Relaxed structures from a DFT study of interstitial H in amorphous In-Zn oxide (In:Zn = 1:3)

They can include metastable forms and reference structures, such as a clean host or a free molecule. Learned potentials proposed many of the starting structures, and made any amorphous part.

A periodic cell (HIn18O81Zn54, charge -1), relaxed in HSE06:
154
Lattice="12.3602 0 0 0 12.3602 0 0 0 12.3602" pbc="T T T"
O 11.158 9.967 0.052
O 4.991 6.94 0.369
O 1.078 7.985 0.432
Zn 3.714 1.537 0.474
Zn 0.684 9.973 0.545
O 2.837 4.888 0.723
In 1.187 3.579 0.849
O 1.798 1.576 0.853
O 11.498 3.191 0.943
O 6.855 4.301 0.865
O 6.495 0.835 0.989
Zn 8.852 3.939 1.001
Zn 11.539 7.077 1.04
O 3.876 11.899 0.978
Zn 1.995 6.512 1.34
Zn 4.024 8.553 1.342
H 12.241 0.154 1.387
O 10.011 12.015 1.398
Zn 8.265 0.281 1.518
O 9.708 5.59 1.511
O 8.776 8.622 1.463
Zn 10.951 1.432 1.774
Zn 6.337 2.639 1.794
Zn 5.97 5.868 1.755
O 8.97 2.197 1.898
Zn 10.288 9.999 1.858
Zn 2.126 12.173 1.877
O 4.461 2.332 1.981
O 0.281 5.624 1.961
O 1.312 10.471 2.326
Zn 3.631 3.968 2.383
Zn 11.051 4.488 2.395
In 5.378 11.972 2.404
O 11.441 8.327 2.533
In 7.104 9.197 2.51
Zn 8.957 6.895 2.615
O 5.084 9.721 2.558
O 2.856 7.643 2.679
O 7.385 11.31 2.71
O 1.808 3.643 2.947
O 6.999 7.08 2.9
Zn 1.065 8.603 2.886
O 4.811 5.159 3.291
O 11.807 1.694 3.61
O 2.371 0.335 3.737
Zn 1.386 1.975 3.751
O 6.666 2.344 3.835
Zn 1.17 5.287 3.768
O 10.127 10.551 3.829
In 8.678 2.507 3.935
O 10.044 3.966 4.018
Zn 3.924 6.66 4.183
Zn 11.049 12.296 4.18
Zn 1.514 10.926 4.352
O 9.451 7.103 4.538
In 10.834 8.715 4.546
Zn 8.323 11.194 4.482
O 5.178 12.09 4.524
Zn 5.673 3.93 4.592
O 7.199 9.328 4.639
O 9.324 0.732 4.704
O 0.522 9.012 4.787
In 5.112 9.858 4.892
Zn 3.597 0.925 5.092
Zn 11.603 3.02 5.085
O 12.146 4.896 5.057
O 2.217 6.231 5.111
In 7.208 7.231 5.125
O 7.069 5.122 5.213
Zn 10.294 5.499 5.205
O 3.006 9.861 5.176
O 5.093 7.68 5.409
O 0.137 11.902 5.463
Zn 2.038 8.109 5.577
O 1.721 2.566 5.749
O 4.643 2.578 5.678
In 6.377 1.116 5.754
O 7.575 11.708 6.246
O 7.89 2.456 6.543
O 10.223 9.275 6.514
Zn 9.503 1.209 6.624
Zn 0.667 5.646 6.556
Zn 11.636 10.633 6.681
O 2.877 0.142 6.768
In 0.873 1.001 6.802
O 11.341 2.224 6.861
In 3.169 3.588 6.926
In 7.923 4.738 6.996
O 9.946 5.015 7.084
O 12.034 7.157 7.141
O 5.026 9.953 7.084
O 7.97 7.022 7.194
In 2.974 10.421 7.244
Zn 8.927 10.539 7.262
O 4.25 5.321 7.421
Zn 10.105 7.398 7.359
Zn 4.811 7.949 7.371
O 10.293 11.955 7.425
O 2.722 8.081 7.537
O 0.893 10.268 7.669
Zn 6.352 11.162 7.799
O 5.861 0.728 7.884
O 1.58 4.765 7.978
Zn 0.743 8.331 8.106
Zn 10.655 3.567 8.188
Zn 3.96 0.581 8.392
Zn 2.847 6.279 8.395
Zn 7.241 2.151 8.483
O 3.381 2.459 8.684
O 7.034 4.206 8.741
O 7.704 9.99 8.653
O 0.692 0.77 8.919
O 9.399 1.999 8.903
Zn 5.467 5.395 8.871
In 10.912 0.532 9.157
O 5.56 7.393 9.15
In 7.682 7.852 9.154
O 3.102 11.258 9.236
O 9.849 7.811 9.264
In 0.982 11.014 9.643
O 11.273 4.569 9.798
Zn 0.938 4.836 9.836
O 11.203 10.956 9.944
Zn 1.97 1.962 10.031
O 0.73 8.824 9.987
Zn 4.723 2.681 10.14
Zn 10.046 5.975 10.286
O 2.431 6.239 10.331
O 6.677 2.184 10.458
Zn 7.484 10.592 10.533
O 5.082 4.532 10.63
In 11.078 8.909 10.598
O 8.107 6.18 10.716
O 5.697 11.342 10.696
Zn 8.801 1.692 10.805
O 3.662 1.229 10.952
O 1.022 3.318 11.044
In 7.188 4.318 11.017
Zn 2.104 8.019 11.118
O 7.291 8.742 11.141
O 11.188 1.167 11.175
Zn 5.405 8.148 11.154
O 8.494 12.168 11.158
Zn 11.179 3.214 11.309
In 3.726 11.214 11.297
Zn 6.401 0.539 11.466
O 9.102 3.453 11.478
Zn 3.872 5.625 11.637
O 1.512 11.341 11.646
O 10.571 7.219 11.747
O 3.724 9.09 11.719
Zn 10.319 11.683 11.841
Zn 8.616 7.611 12.128
Zn 0.426 0.587 12.238

A periodic cell (HIn18O81Zn54, charge -1), relaxed in r2SCAN:
154
Lattice="12.3602 0 0 0 12.3602 0 0 0 12.3602" pbc="T T T"
O 11.178 10.014 0.066
O 1.073 7.949 0.301
O 5.09 7.055 0.447
Zn 0.757 9.907 0.413
Zn 3.551 1.62 0.547
O 2.875 4.926 0.692
In 1.163 3.664 0.82
O 11.467 3.293 0.931
O 6.828 4.349 0.884
O 6.589 0.91 1.037
O 1.554 1.492 1.006
Zn 8.814 3.997 1.046
Zn 11.538 7.071 0.984
O 3.916 11.998 0.97
Zn 2.036 6.576 1.292
Zn 4.157 8.57 1.429
O 8.825 8.675 1.425
Zn 8.434 0.343 1.54
O 9.72 5.636 1.483
O 10.335 12.248 1.454
Zn 6.319 2.693 1.81
Zn 6.025 5.924 1.783
Zn 10.884 1.699 1.87
O 0.316 5.645 1.932
Zn 10.409 9.967 1.862
Zn 2.183 12.084 1.879
O 8.925 2.291 1.988
O 4.418 2.367 1.996
O 1.175 10.518 2.248
Zn 3.653 4.055 2.37
Zn 11.055 4.585 2.421
In 5.451 12.063 2.408
O 11.487 8.28 2.522
In 7.166 9.27 2.493
Zn 9.004 6.965 2.584
O 5.136 9.819 2.586
O 2.858 7.709 2.654
O 7.497 11.377 2.662
O 1.829 3.673 2.908
O 7.049 7.148 2.901
Zn 1.078 8.643 2.868
O 4.827 5.228 3.288
O 11.874 1.714 3.583
O 2.403 0.318 3.725
Zn 1.446 1.979 3.672
O 6.607 2.379 3.828
Zn 1.191 5.315 3.753
O 10.155 10.536 3.759
O 10.103 3.99 4.026
Zn 11.069 12.301 4.048
In 8.621 2.617 4.055
Zn 3.927 6.72 4.175
Zn 1.526 10.944 4.37
O 9.483 7.108 4.51
Zn 8.367 11.231 4.479
O 5.196 12.14 4.524
O 9.348 0.744 4.602
Zn 5.636 3.977 4.597
In 10.872 8.71 4.556
O 7.255 9.399 4.637
O 0.56 9.076 4.757
In 5.15 9.905 4.904
Zn 3.595 0.986 5.081
Zn 11.676 3.03 5.075
O 12.21 4.909 5.088
O 2.244 6.243 5.094
In 7.247 7.27 5.098
O 3.031 9.877 5.149
O 7.09 5.129 5.16
Zn 10.365 5.533 5.206
O 5.123 7.713 5.369
O 0.116 11.922 5.407
Zn 2.032 8.121 5.577
In 6.369 1.157 5.742
O 1.706 2.598 5.724
O 4.614 2.643 5.691
O 7.616 11.77 6.252
O 7.958 2.496 6.432
Zn 9.492 1.146 6.533
O 10.216 9.305 6.499
Zn 0.719 5.669 6.605
Zn 11.64 10.654 6.64
O 2.879 0.145 6.729
In 0.867 1.003 6.767
O 11.306 2.211 6.839
In 3.139 3.695 6.921
In 7.929 4.786 6.976
O 12.033 7.226 6.977
O 9.967 5.043 7.065
O 8.019 7.055 7.139
O 5.064 9.963 7.098
In 2.996 10.401 7.245
Zn 8.926 10.555 7.248
Zn 10.109 7.386 7.305
Zn 4.772 7.872 7.321
O 10.309 11.959 7.395
O 4.205 5.453 7.454
O 2.703 8.115 7.509
O 0.889 10.293 7.642
Zn 6.363 11.205 7.825
O 5.874 0.782 7.857
Zn 10.58 3.526 8.129
O 1.593 4.836 8.088
Zn 0.706 8.334 8.081
Zn 3.962 0.626 8.314
Zn 7.243 2.16 8.481
Zn 2.841 6.353 8.626
O 3.407 2.492 8.659
O 7.027 4.189 8.706
O 7.742 10.076 8.69
O 0.681 0.801 8.901
O 9.289 1.955 8.919
Zn 5.467 5.402 8.868
O 5.659 7.4 9.045
In 10.893 0.578 9.12
In 7.702 7.918 9.111
O 9.847 7.813 9.209
O 3.099 11.327 9.22
In 0.973 11.01 9.623
O 11.068 4.473 9.759
Zn 1.926 2.106 9.9
Zn 0.647 4.984 9.902
O 0.637 8.831 9.963
O 11.18 11.022 9.959
Zn 4.694 2.693 10.179
Zn 10.028 6.013 10.271
O 3.246 7.016 10.43
O 6.637 2.2 10.472
O 5.078 4.552 10.634
In 10.981 8.978 10.569
Zn 7.459 10.625 10.597
O 5.708 11.498 10.606
O 8.088 6.199 10.716
Zn 8.743 1.658 10.836
Zn 1.284 7.153 10.858
O 3.51 1.345 11.026
O 0.941 3.306 11.037
In 7.182 4.327 11.016
Zn 5.321 8.023 11
O 7.218 8.768 11.12
O 11.182 1.202 11.173
Zn 11.075 3.245 11.325
In 3.736 11.428 11.255
O 8.502 12.155 11.347
O 9.041 3.402 11.546
H 3.189 8.769 11.456
Zn 6.412 0.592 11.554
O 1.49 11.423 11.643
Zn 3.984 5.73 11.702
O 10.505 7.28 11.734
Zn 0.528 0.785 11.946
O 3.879 9.325 11.862
Zn 10.396 11.744 11.885
Zn 8.538 7.647 12.111

A periodic cell (HIn18O81Zn54, charge -1), relaxed in HSE06:
154
Lattice="12.3602 0 0 0 12.3602 0 0 0 12.3602" pbc="T T T"
O 11.163 10.03 0.052
O 1.064 7.962 0.309
Zn 0.744 9.925 0.406
O 5.094 7.05 0.452
Zn 3.543 1.607 0.555
O 2.849 4.929 0.677
In 1.157 3.659 0.821
O 11.471 3.293 0.932
O 6.83 4.348 0.878
O 1.55 1.495 1.008
Zn 8.808 4.001 1.037
Zn 11.542 7.084 0.978
O 3.915 11.991 0.982
O 6.583 0.895 1.055
Zn 2.016 6.575 1.294
Zn 4.154 8.566 1.423
O 8.799 8.676 1.426
O 10.319 12.258 1.444
O 9.711 5.638 1.49
Zn 8.428 0.347 1.567
Zn 6.321 2.687 1.814
Zn 6.03 5.923 1.793
Zn 10.874 1.704 1.879
O 0.308 5.655 1.944
Zn 10.391 9.968 1.852
Zn 2.183 12.092 1.889
O 8.918 2.301 1.998
O 4.424 2.402 1.966
O 1.173 10.525 2.243
Zn 3.642 4.069 2.354
Zn 11.049 4.591 2.413
In 5.457 12.031 2.402
O 11.467 8.294 2.517
In 7.163 9.255 2.516
Zn 9.015 6.973 2.595
O 2.849 7.709 2.644
O 5.145 9.806 2.589
O 7.492 11.356 2.662
O 1.822 3.677 2.899
O 7.059 7.142 2.919
Zn 1.069 8.656 2.858
O 4.821 5.223 3.291
O 11.87 1.718 3.587
O 2.4 0.33 3.73
Zn 1.441 1.99 3.681
O 6.621 2.395 3.84
Zn 1.182 5.306 3.764
O 10.152 10.546 3.758
O 10.09 3.992 4.026
In 8.625 2.615 4.057
Zn 11.07 12.307 4.072
Zn 3.92 6.717 4.173
Zn 1.529 10.949 4.372
O 9.5 7.119 4.521
In 10.867 8.728 4.542
Zn 8.364 11.233 4.471
O 5.207 12.138 4.512
O 9.351 0.759 4.607
Zn 5.641 3.983 4.606
O 7.236 9.392 4.644
O 0.547 9.077 4.748
In 5.135 9.896 4.899
Zn 3.597 0.976 5.092
Zn 11.648 3.028 5.079
O 12.205 4.896 5.095
O 2.233 6.26 5.086
In 7.244 7.273 5.107
O 7.074 5.149 5.195
Zn 10.362 5.529 5.212
O 3.026 9.878 5.156
O 5.123 7.715 5.365
O 0.125 11.927 5.418
Zn 2.013 8.127 5.585
In 6.369 1.162 5.734
O 1.736 2.582 5.737
O 4.623 2.636 5.698
O 7.631 11.781 6.239
O 7.946 2.49 6.436
Zn 9.486 1.143 6.546
O 10.228 9.316 6.482
Zn 0.717 5.662 6.609
Zn 11.656 10.653 6.649
O 2.873 0.132 6.736
In 0.872 1.007 6.764
O 11.317 2.203 6.839
In 3.151 3.676 6.939
In 7.929 4.801 6.985
O 12.042 7.221 7.003
O 9.954 5.02 7.058
O 8.033 7.064 7.138
O 5.049 9.971 7.079
In 2.992 10.399 7.246
Zn 10.12 7.425 7.312
Zn 4.765 7.88 7.316
Zn 8.943 10.56 7.258
O 10.321 11.958 7.399
O 4.201 5.424 7.471
O 2.706 8.111 7.511
O 0.901 10.282 7.651
O 5.877 0.769 7.839
Zn 6.374 11.195 7.773
Zn 10.575 3.52 8.131
O 1.599 4.81 8.079
Zn 0.724 8.324 8.106
Zn 3.97 0.611 8.31
Zn 7.239 2.164 8.464
Zn 2.842 6.334 8.635
O 3.428 2.478 8.662
O 7.033 4.19 8.7
O 7.734 10.072 8.672
O 0.684 0.795 8.889
O 9.31 1.934 8.901
Zn 5.476 5.406 8.873
O 5.678 7.398 9.019
In 10.91 0.564 9.117
In 7.707 7.919 9.105
O 9.845 7.838 9.217
O 3.1 11.315 9.225
In 0.981 11.008 9.621
O 11.064 4.468 9.764
Zn 1.943 2.107 9.888
Zn 0.645 4.977 9.909
O 11.195 11.016 9.944
O 0.643 8.847 9.98
Zn 4.707 2.689 10.189
Zn 10.035 6.023 10.273
O 3.285 7.028 10.434
O 6.65 2.195 10.464
O 5.096 4.547 10.639
In 10.997 8.982 10.57
Zn 7.429 10.622 10.573
O 5.694 11.5 10.646
O 8.091 6.188 10.705
Zn 8.747 1.66 10.804
Zn 1.303 7.159 10.865
O 3.521 1.343 11.029
O 0.937 3.266 11.048
In 7.19 4.325 11.013
Zn 5.31 8.014 10.987
O 7.214 8.757 11.094
O 11.179 1.19 11.161
Zn 11.072 3.236 11.324
In 3.73 11.431 11.262
O 8.489 12.155 11.318
H 3.204 8.768 11.449
O 9.034 3.395 11.543
Zn 6.433 0.593 11.563
O 1.49 11.437 11.63
Zn 3.992 5.721 11.707
O 10.497 7.299 11.732
Zn 0.538 0.806 11.93
O 3.874 9.334 11.867
Zn 10.372 11.754 11.878
Zn 8.534 7.655 12.098
